Relaxed surfaces of CaNiGe (P4/nmm)

Miller indices refer to the conventional cell with roughly a = 4.2 Å, c = 6.6 Å. A slab's termination, or an adsorbate's site, needn't be the most stable one. Unless it was free, the lattice is the bulk crystal's, which may come from another functional.

A (100) slab (6 Ca, 6 Ge and 6 Ni atoms), relaxed in RPBE:
18
Lattice="4.2426 0 0 0 6.7331 0 0 0 25.6265" pbc="T T F"
Ge 1.061 1.183 7.44
Ca 1.061 4.75 7.376
Ni 3.182 0.143 7.776
Ca 3.182 2.221 9.61
Ge 3.182 5.421 9.63
Ni 1.061 6.724 9.608
Ge 1.061 1.207 11.749
Ni 3.182 6.721 11.701
Ca 1.061 4.582 11.79
Ca 3.182 2.151 13.836
Ni 1.061 0.012 13.926
Ge 3.182 5.526 13.878
Ni 3.182 0.009 16.019
Ge 1.061 1.312 15.996
Ca 1.061 4.512 16.016
Ni 1.061 6.59 17.851
Ge 3.182 5.55 18.186
Ca 3.182 1.983 18.251

A (100) slab with Cl added as an adsorbate (12 Ca, 1 Cl, 12 Ge and 12 Ni atoms), relaxed in RPBE with the first 18 atoms held:
37
Lattice="4.2426 6.7331 0 -4.2426 6.7331 0 0 0 25.6265" pbc="T T F"
Ca 1.061 4.75 6.126
Ca 1.061 11.483 6.126
Ge -3.182 7.916 6.19
Ge 1.061 7.916 6.19
Ni -1.061 6.876 6.526
Ni 3.182 6.876 6.526
Ca -1.061 2.221 8.36
Ge -1.061 5.421 8.38
Ge 3.182 5.421 8.38
Ni -3.182 6.724 8.358
Ni 1.061 6.724 8.358
Ca -1.061 8.954 8.36
Ca 1.061 4.582 10.54
Ni -1.061 6.721 10.451
Ni 3.182 6.721 10.451
Ge -3.182 7.94 10.499
Ge 1.061 7.94 10.499
Ca 1.061 11.315 10.54
Ca -1.063 2.142 12.584
Ge -1.06 5.532 12.634
Ge 3.182 5.532 12.634
Ca -1.058 8.876 12.584
Ni -3.182 6.742 12.674
Ni 1.061 6.746 12.698
Ca 1.061 4.472 14.748
Ge -3.182 8.014 14.742
Ca 1.061 11.176 14.75
Ni -1.056 6.752 14.768
Ni 3.177 6.752 14.768
Ge 1.061 8.039 14.784
Ni -3.182 6.446 16.503
Ni 1.061 6.55 16.581
Ge -1.042 5.487 16.864
Ge 3.164 5.487 16.864
Ca -0.928 1.931 17.229
Ca -1.194 8.664 17.229
Cl 1.061 2.355 18.973

A (100) slab with OH added as an adsorbate (12 Ca, 12 Ge, 1 H, 12 Ni and 1 O atoms), relaxed in RPBE with the first 18 atoms held:
38
Lattice="4.2426 6.7331 0 -4.2426 6.7331 0 0 0 25.6265" pbc="T T F"
Ca 1.061 4.75 6.126
Ca 1.061 11.483 6.126
Ge -3.182 7.916 6.19
Ge 1.061 7.916 6.19
Ni -1.061 6.876 6.526
Ni 3.182 6.876 6.526
Ca -1.061 2.221 8.36
Ge -1.061 5.421 8.38
Ge 3.182 5.421 8.38
Ni -3.182 6.724 8.358
Ni 1.061 6.724 8.358
Ca -1.061 8.954 8.36
Ca 1.061 4.582 10.54
Ni -1.061 6.721 10.451
Ni 3.182 6.721 10.451
Ge -3.182 7.94 10.499
Ge 1.061 7.94 10.499
Ca 1.061 11.315 10.54
Ca -1.065 2.148 12.583
Ge -1.056 5.539 12.64
Ge 3.177 5.539 12.64
Ni -3.182 6.733 12.645
Ca -1.056 8.881 12.583
Ni 1.061 6.749 12.71
Ge -3.182 8.004 14.695
Ca 1.061 4.502 14.786
Ni -1.049 6.766 14.781
Ni 3.171 6.766 14.781
Ge 1.061 8.049 14.791
Ca 1.061 11.193 14.755
Ni -3.182 6.476 16.497
Ni 1.061 6.595 16.618
Ge -1.052 5.554 16.907
Ge 3.173 5.554 16.907
Ca -0.822 2.006 17.231
Ca -1.299 8.739 17.231
O 1.061 2.687 18.221
H 1.061 3.63 18.467
